Relaxed structures: In0.375Al0.375Ga0.25As0.3125Sb0.6875/In0.375Al0.5625Ga0.0625As0.3125Sb0.6875 on In0.625Al0.375As(001)

Each layer is strained to the substrate's lattice, and an alloy is one quasirandom cell.

A superlattice of the two layers (Al24As12Ga7In17Sb36), relaxed in r2SCAN:
96
Lattice="8.3835 0 0 0 8.3835 0 0 0 38.0827" pbc="T T T"
Ga 4.276 8.3 0.679
Al 8.36 0.003 0.768
Al 8.325 4.196 0.827
In 4.269 4.302 0.825
Sb 2.15 0.011 2.222
Sb 2.01 4.182 2.398
Sb 6.295 8.328 2.377
Sb 6.398 4.249 2.594
Al 2.101 2.044 3.87
Ga 6.298 2.026 3.948
In 2.001 6.351 4.111
Al 6.418 6.372 4.155
Sb 4.179 2.046 5.445
Sb 0.027 1.953 5.482
Sb 4.287 6.3 5.67
As 8.303 6.436 5.713
In 8.336 4.208 7.096
Al 8.378 8.36 7.233
In 4.281 4.083 7.286
In 4.165 0.068 7.377
As 6.43 0.11 8.712
As 1.926 0.031 8.787
As 6.371 4.047 8.815
Sb 2.054 4.174 8.899
Ga 6.421 2.04 10.237
In 6.336 6.3 10.161
Al 2.025 6.441 10.242
Ga 1.957 1.972 10.335
Sb 4.22 1.965 11.704
As 8.347 2.048 11.801
Sb 4.119 6.434 11.787
Sb 0.056 6.284 11.943
Al 8.361 0.127 13.339
Al 8.377 4.016 13.292
In 4.183 4.18 13.345
Ga 4.229 0.029 13.461
Sb 2.07 0.098 14.934
Sb 6.333 0.001 15.011
Sb 1.985 4.065 14.977
Sb 6.386 4.179 14.999
Al 2.089 2.076 16.641
Ga 6.292 2.097 16.557
In 1.972 6.28 16.619
Al 6.408 6.27 16.601
Sb 4.23 2.098 18.157
Sb 8.34 2.143 18.171
As 8.257 6.218 18.185
Sb 4.29 6.269 18.157
Al 8.291 4.301 19.697
Al 4.245 8.371 19.716
Al 4.248 4.188 19.751
In 8.307 8.279 19.797
Sb 2.073 4.243 21.182
Sb 2.21 8.327 21.324
Sb 6.276 4.221 21.429
Sb 6.141 8.34 21.512
In 2.118 2.143 22.961
Al 6.244 2.101 22.994
In 2.25 6.226 23.106
Al 6.152 6.265 23.116
Sb 8.295 2.055 24.583
Sb 8.311 6.312 24.586
Sb 4.266 2.182 24.707
As 4.31 6.202 24.727
In 8.277 4.183 26.302
Al 4.318 4.301 26.257
In 4.21 8.296 26.33
In 8.382 8.376 26.404
Sb 2.198 4.224 27.82
As 6.177 4.234 27.852
As 2.111 8.355 27.948
As 6.281 8.36 27.953
Al 6.247 2.129 29.166
Ga 2.15 2.039 29.293
Al 6.334 6.27 29.275
Al 2.021 6.356 29.382
Sb 8.353 2.198 30.733
As 8.334 6.205 30.708
Sb 4.242 2.086 30.861
Sb 4.219 6.312 30.857
Al 8.338 4.333 32.301
In 8.303 8.289 32.296
Al 4.217 4.205 32.413
Al 4.252 0.004 32.451
Sb 2.062 4.257 33.869
Sb 2.131 8.362 33.935
Sb 6.3 4.255 34.023
Sb 6.239 8.358 34.14
In 2.065 2.134 35.621
Al 6.313 2.14 35.597
In 2.191 6.29 35.739
Al 6.199 6.279 35.737
Sb 4.291 2.072 37.255
Sb 8.279 2.121 37.319
As 4.303 6.348 37.276
Sb 8.299 6.272 37.318
